Relaxed surfaces of ZrTe (P-6m2)

Miller indices refer to the conventional cell with roughly a = 3.7 Å, c = 3.8 Å. A slab's termination, or an adsorbate's site, needn't be the most stable one. Unless it was free, the lattice is the bulk crystal's, which may come from another functional.

A (21-31) slab (26 Te and 26 Zr atoms), relaxed in PBEsol with the first 24 atoms held:
52
Lattice="7.5324 0 0 1.62 10.6119 0 0 0 29.9616" pbc="T T F"
Te 7.474 4.04 11.969
Te 8.284 9.346 11.969
Zr 2.781 3.523 12.163
Zr 3.591 8.829 12.163
Te 1.912 0.941 13.135
Te 2.722 6.247 13.135
Zr 4.752 0.425 13.329
Zr 5.562 5.73 13.329
Te 4.693 3.148 14.301
Te 5.503 8.454 14.301
Zr 7.532 2.632 14.495
Zr 8.342 7.938 14.495
Te 6.664 0.05 15.467
Te 7.474 5.356 15.467
Zr 2.781 4.839 15.661
Zr 3.591 10.145 15.661
Te 1.912 2.257 16.632
Te 2.722 7.563 16.632
Zr 4.752 1.74 16.827
Zr 5.562 7.046 16.827
Te 4.693 4.464 17.798
Te 5.503 9.77 17.798
Zr 7.532 3.948 17.993
Zr 8.342 9.254 17.993
Te 6.537 4.149 7.385
Te 7.347 9.455 7.385
Zr 6.265 1.474 8.383
Zr 7.075 6.78 8.383
Te 1.59 0.98 8.662
Te 2.4 6.286 8.662
Zr 1.222 3.756 9.379
Zr 2.032 9.062 9.379
Zr 5.419 4.342 10.003
Zr 6.229 9.648 10.003
Te 4.577 1.761 10.704
Te 5.387 7.067 10.704
Zr 7.463 1.332 11.087
Zr 8.273 6.638 11.087
Te 6.658 1.359 18.948
Te 7.468 6.665 18.948
Zr 1.971 0.818 19.135
Zr 2.781 6.124 19.135
Te 1.86 3.565 20.215
Te 2.67 8.871 20.215
Zr 4.783 3.051 20.335
Zr 5.593 8.357 20.335
Te 3.736 0.488 21.414
Zr 7.339 5.206 21.363
Te 4.546 5.794 21.414
Zr 8.149 10.512 21.363
Te 6.639 2.624 22.514
Te 7.449 7.93 22.514

A (10-11) slab (6 Te and 6 Zr atoms), relaxed in PBEsol with the first 4 atoms held:
12
Lattice="3.7369 0 0 1.8684 5.0317 0 0 0 27.8033" pbc="T T F"
Te 3.737 1.65 12.456
Zr 1.868 3.819 12.869
Te 3.737 4.6 14.934
Zr 3.737 1.738 15.347
Te 1.868 0.702 7.389
Zr 3.737 2.774 8.08
Te 1.868 3.738 9.997
Zr 1.868 0.895 10.328
Te 1.868 2.546 17.333
Zr 3.737 4.739 17.992
Zr 1.868 2.934 20.032
Te 3.737 0.734 20.212

A (11-22) slab (24 Te and 24 Zr atoms), relaxed in PBEsol:
48
Lattice="5.3674 0 0 0 12.9449 0 0 0 31.0947" pbc="T T F"
Te 1.262 10.77 7.345
Zr 3.809 9.629 7.829
Te 0.13 7.413 8.555
Te 0.065 1.092 8.701
Zr 2.797 6.713 9.044
Zr 2.663 12.782 8.952
Te 4.069 4.28 9.987
Zr 1.492 9.655 10.101
Zr 1.353 3.172 10.271
Te 4.181 10.774 10.297
Zr 0.149 6.461 11.431
Zr 0.203 0.053 11.453
Te 2.867 1.091 11.519
Te 2.857 7.591 11.638
Zr 4.243 3.292 12.771
Te 1.55 4.354 12.863
Zr 4.24 9.735 12.939
Te 1.553 10.81 12.859
Zr 2.941 0.008 14.209
Te 0.253 1.111 14.165
Te 0.243 7.547 14.195
Zr 2.923 6.492 14.259
Zr 1.637 3.251 15.547
Te 4.319 4.323 15.498
Zr 1.621 9.723 15.548
Te 4.307 10.796 15.596
Zr 0.335 0.019 16.836
Te 3.015 1.075 16.899
Zr 0.317 6.48 16.886
Te 3.005 7.584 16.93
Zr 4.385 3.263 18.156
Te 1.705 4.338 18.236
Te 1.708 10.826 18.231
Zr 4.382 9.764 18.324
Te 0.401 1.118 19.456
Zr 3.055 6.525 19.642
Te 0.391 7.563 19.575
Zr 3.109 12.933 19.664
Te 4.445 4.301 20.798
Zr 1.905 9.645 20.824
Zr 1.766 3.183 20.994
Te 4.556 10.753 21.108
Zr 0.461 0.241 22.051
Zr 0.595 6.31 22.142
Te 3.193 7.564 22.394
Te 3.128 0.94 22.54
Zr 4.816 3.157 23.266
Te 1.996 4.298 23.75

A (21-33) slab (15 Te and 15 Zr atoms), relaxed in PBEsol with the first 10 atoms held:
30
Lattice="5.3674 0 0 -1.3008 9.8009 0 0 0 27.548" pbc="T T F"
Te 1.547 5.192 11.929
Zr 4.231 4.123 12.076
Te 0.246 8.581 12.814
Zr 2.93 7.513 12.962
Te 0.246 2.17 13.7
Zr 2.93 1.101 13.848
Te 4.313 5.559 14.586
Zr 1.629 4.491 14.734
Te 3.012 8.948 15.472
Zr 0.328 7.88 15.619
Te -0.048 7.814 7.327
Zr 2.528 6.821 7.929
Te 0.071 1.425 8.257
Zr 2.664 0.221 8.652
Te 4.067 4.712 9.14
Zr 1.371 3.71 9.515
Zr 0.168 7.094 10.215
Te 2.866 8.229 10.241
Te 2.861 1.799 11.043
Zr 0.198 0.765 11.133
Te 3.014 2.538 16.282
Zr 0.348 1.44 16.593
Te 1.705 5.906 17.18
Zr 4.382 4.803 17.491
Zr 3.212 8.125 18.193
Te 0.497 9.259 18.288
Zr 3.038 2.005 18.962
Te 0.336 2.768 19.32
Zr 2.028 5.052 19.769
Te -0.802 6.287 20.066

A (11-22) slab (12 Te and 12 Zr atoms), relaxed in PBEsol:
24
Lattice="5.3674 0 0 0 6.4724 0 0 0 29.7535" pbc="T T F"
Te 1.333 4.341 7.337
Zr 3.902 3.257 7.772
Te 0.032 0.985 8.655
Zr 2.712 6.421 8.937
Zr 1.465 3.201 10.086
Te 4.156 4.33 10.273
Zr 0.188 0.056 11.458
Te 2.864 1.109 11.544
Te 1.541 4.331 12.839
Zr 4.227 3.247 12.91
Zr 2.937 0.005 14.218
Te 0.253 1.079 14.18
Zr 1.622 3.241 15.536
Te 4.306 4.315 15.574
Zr 0.332 0.011 16.844
Te 3.018 1.094 16.914
Te 1.695 4.345 18.209
Zr 4.371 3.293 18.295
Te 0.403 1.094 19.481
Zr 3.094 6.437 19.667
Zr 1.847 3.185 20.817
Te 4.527 4.221 21.098
Zr 0.657 0.021 21.981
Te 3.226 1.105 22.416

A (20-23) slab (15 Te and 15 Zr atoms), relaxed in PBEsol with the first 12 atoms held:
30
Lattice="3.7369 0 0 1.8684 12.3951 0 0 0 29.9217" pbc="T T F"
Zr 1.868 9.721 12.362
Te 3.737 0.213 12.53
Zr 1.868 2.256 13.368
Te 1.868 5.143 13.536
Zr 3.737 7.186 14.374
Te 3.737 10.073 14.542
Zr 1.868 12.116 15.38
Te 3.737 2.608 15.548
Zr 1.868 4.651 16.386
Te 1.868 7.539 16.554
Zr 3.737 9.581 17.392
Te 1.868 0.074 17.56
Te 1.868 0.535 7.398
Te 3.737 5.325 8.394
Zr 3.737 2.337 8.484
Zr 1.868 7.205 9.499
Te 1.868 10.173 9.457
Zr 3.737 12.233 10.29
Te 1.868 2.75 10.579
Zr 3.737 4.831 11.308
Te 3.737 7.685 11.574
Zr 3.737 2.125 18.495
Te 3.737 5.001 18.493
Te 1.868 9.899 19.468
Zr 1.868 7.001 19.576
Zr 3.737 11.859 20.462
Te 1.868 2.438 20.807
Zr 3.737 4.727 21.203
Te 3.737 7.55 21.856
Zr 1.868 9.879 22.173

A (0001) slab (8 Te and 8 Zr atoms), relaxed in PBEsol:
16
Lattice="3.7369 0 0 0 6.4724 0 0 0 30.4117" pbc="T T F"
Te 1.868 5.319 7.514
Zr 0 0.02 9.386
Zr 1.868 3.252 9.453
Te 0 2.156 11.342
Te 1.868 5.413 11.344
Zr 0 0.014 13.278
Zr 1.868 3.235 13.263
Te 0 2.164 15.209
Te 1.868 5.401 15.203
Zr 1.868 3.25 17.133
Zr 0 6.472 17.149
Te 0 2.177 19.068
Te 1.868 5.393 19.069
Zr 0 0.016 20.959
Zr 1.868 3.256 21.025
Te 0 2.083 22.897

A (10-12) slab (10 Te and 10 Zr atoms), relaxed in PBEsol with the first 10 atoms held:
20
Lattice="3.7369 0 0 0 7.5324 0 0 0 31.0018" pbc="T T F"
Zr 0 3.942 11.914
Te 0 6.781 12.466
Zr 1.868 1.161 13.57
Te 1.868 4 14.121
Zr 0 5.912 15.225
Te 0 1.219 15.777
Zr 1.868 3.132 16.88
Te 1.868 5.971 17.432
Zr 0 0.351 18.536
Te 0 3.19 19.088
Te 1.868 0.272 7.43
Zr 0 1.896 8.759
Te 0 4.808 9.1
Zr 1.868 6.719 10.202
Te 1.868 2.018 10.89
Zr 1.868 5.088 20.28
Te 1.868 0.394 20.632
Zr 0 2.187 21.902
Te 0 5.133 22.578
Zr 1.868 7.436 23.283

A (11-23) slab (30 Te and 30 Zr atoms), relaxed in PBEsol:
60
Lattice="6.4724 0 0 0 13.6036 0 0 0 30.8758" pbc="T T F"
Te 1.3 10.94 6.881
Zr 0.044 13.29 7.785
Te 5.412 2.622 7.881
Zr 3.221 11.95 8.721
Zr 6.452 5.087 8.804
Te 5.455 7.945 8.893
Te 2.238 1.069 8.976
Zr 0.02 10.621 9.562
Zr 3.333 3.646 9.722
Te 2.301 6.362 9.967
Te 5.377 13.158 10.266
Zr 0.04 2.193 10.623
Zr 3.334 9.021 10.603
Te 5.424 4.804 11.322
Te 2.151 11.607 11.261
Zr 0.065 7.461 11.582
Zr 3.205 0.669 11.721
Te 5.427 10.071 12.243
Te 2.155 3.275 12.31
Zr 3.211 5.921 12.739
Zr 0.019 12.699 12.838
Te 5.408 1.735 13.33
Te 2.179 8.544 13.261
Zr 0.025 4.344 13.933
Zr 3.27 11.157 13.851
Te 5.421 7.002 14.294
Te 2.185 0.195 14.39
Zr 0.024 9.628 14.893
Zr 3.266 2.817 14.953
Te 2.213 5.456 15.438
Te 5.407 12.258 15.438
Zr 3.266 8.095 15.923
Zr 0.024 1.285 15.983
Te 2.185 10.717 16.486
Te 5.421 3.91 16.582
Zr 0.025 6.569 16.943
Zr 3.27 13.359 17.025
Te 5.408 9.178 17.546
Te 2.179 2.369 17.615
Zr 0.019 11.817 18.038
Zr 3.211 4.992 18.137
Te 5.427 0.842 18.632
Te 2.155 7.637 18.566
Zr 3.205 10.243 19.154
Zr 0.065 3.452 19.294
Te 5.424 6.109 19.554
Te 2.151 12.909 19.615
Zr 3.334 1.891 20.272
Zr 0.04 8.719 20.253
Te 5.377 11.359 20.61
Te 2.301 4.551 20.909
Zr 3.333 7.267 21.153
Zr 0.02 0.291 21.313
Te 2.238 9.843 21.9
Te 5.455 2.968 21.983
Zr 6.452 5.825 22.072
Zr 3.221 12.566 22.155
Te 5.412 8.291 22.995
Zr 0.044 11.226 23.091
Te 1.3 13.577 23.995

A (30-32) slab (15 Te and 15 Zr atoms), relaxed in PBEsol with the first 10 atoms held:
30
Lattice="3.7369 0 0 0 13.2476 0 0 0 28.1771" pbc="T T F"
Te 0 2.934 12.206
Zr 1.868 5.142 12.206
Zr 0 0.199 13.147
Te 1.868 11.239 13.147
Te 0 6.296 14.089
Zr 1.868 8.504 14.089
Te 1.868 1.353 15.03
Zr 0 3.561 15.03
Te 0 9.658 15.971
Zr 1.868 11.866 15.971
Te 1.868 0.78 7.362
Zr 0 2.846 7.916
Te 0 9.316 8.331
Zr 1.868 11.441 8.701
Te 1.868 4.563 9.275
Zr 0 6.698 9.569
Zr 1.868 1.738 10.211
Te 0 12.771 10.362
Zr 0 10.059 11.223
Te 1.868 7.866 11.313
Te 1.868 4.721 16.847
Zr 0 6.956 17.01
Te 0 13.088 17.72
Zr 1.868 2.057 17.977
Zr 0 10.449 18.768
Te 1.868 8.198 19.004
Zr 1.868 5.427 19.491
Te 0 3.306 20.012
Zr 0 0.479 20.359
Te 1.868 11.567 20.792
